Relaxed point defects in GdHg5 (P-62m)

Each is one defect in a periodic cell, named by the atoms that it adds and removes. Nearby atoms may have rearranged, and its site needn't be the most stable one. Unless it was free, the lattice is the bulk crystal's, which may come from another functional.

One Gd vacancy (Gd7Hg40, net moment 7.1 μB), relaxed in r2SCAN:
47
Lattice="5.7677 -9.9216 0 0 19.8432 0 -11.5355 9.9216 10.0888" pbc="T T T"
Hg 2.881 -1.646 0
Hg 2.881 1.646 0
Hg 0.033 3.281 0
Gd 2.876 4.982 0
Hg 0.004 6.608 0
Hg 2.92 8.314 0
Gd 0.002 9.922 0
Hg 2.92 11.529 0
Hg 0.004 13.236 0
Gd 2.876 14.861 0
Hg 0.033 16.562 0
Hg -0.908 1.572 2.35
Hg -0.908 18.271 2.35
Hg 1.845 0 2.357
Hg 1.909 -3.282 2.513
Hg 1.909 3.282 2.513
Hg -0.962 4.94 2.519
Hg 1.914 6.653 2.536
Hg -0.967 8.276 2.543
Hg 1.938 9.922 2.534
Hg -0.967 11.567 2.543
Hg 1.914 13.19 2.536
Hg -0.962 14.903 2.519
Hg -0.015 -3.305 5.004
Gd 0.04 0 4.965
Hg -2.831 1.632 5.04
Hg -0.015 3.305 5.004
Gd -2.907 4.961 5.044
Hg -2.831 8.29 5.048
Hg -2.831 11.554 5.048
Gd -2.907 14.882 5.044
Hg -2.831 18.211 5.04
Hg -5.782 16.538 5.085
Gd -5.728 19.843 5.123
Hg -5.782 23.148 5.085
Hg -6.734 8.276 7.546
Hg -6.734 11.567 7.546
Hg -3.859 3.282 7.576
Hg -6.73 4.94 7.57
Hg -3.853 6.653 7.553
Hg -3.83 9.922 7.555
Hg -3.853 13.19 7.553
Hg -6.73 14.903 7.57
Hg -3.859 16.562 7.576
Hg -3.923 0 7.732
Hg -6.675 18.271 7.739
Hg -6.675 21.415 7.739

One Hg vacancy (Gd8Hg39, net moment 0.3 μB), relaxed in r2SCAN:
47
Lattice="5.7677 -9.9216 0 0 19.8432 0 -11.5355 9.9216 10.0888" pbc="T T T"
Hg -0.003 3.292 0.04
Hg -0.003 16.552 0.04
Hg 2.808 -1.529 0.139
Hg 2.808 1.529 0.139
Hg 0.038 6.599 0.073
Hg 2.929 8.249 0.104
Hg 2.929 11.595 0.104
Hg 0.038 13.245 0.073
Hg 1.953 -3.243 2.522
Hg -0.722 1.531 2.522
Hg 1.953 3.243 2.522
Hg -0.974 4.956 2.522
Hg 2.001 6.576 2.522
Hg -1.023 8.296 2.522
Hg 1.906 9.922 2.522
Hg -1.023 11.547 2.522
Hg 2.001 13.267 2.522
Hg -0.974 14.887 2.522
Hg -0.722 18.312 2.522
Hg -2.839 1.673 4.941
Hg -2.959 8.392 4.905
Hg -2.959 11.451 4.905
Hg -2.839 18.17 4.941
Hg -0.003 -3.292 5.004
Hg -0.003 3.292 5.004
Hg 0.038 6.599 4.972
Hg 0.038 13.245 4.972
Gd -2.875 5.005 5.108
Gd -2.875 14.838 5.108
Gd -5.79 19.843 5.069
Gd -5.823 9.922 5.277
Hg -3.758 0 7.48
Hg -6.828 18.07 7.471
Hg -6.828 21.617 7.471
Hg -3.885 3.219 7.563
Hg -6.641 4.961 7.567
Hg -3.885 6.702 7.57
Hg -3.885 13.141 7.57
Hg -6.641 14.882 7.567
Hg -3.885 16.624 7.563
Hg -6.828 8.148 7.662
Hg -3.758 9.922 7.653
Hg -6.828 11.695 7.662
Gd -5.823 19.843 9.856
Gd -8.642 5.005 10.026
Gd -8.642 14.838 10.026
Gd -5.79 9.922 10.064
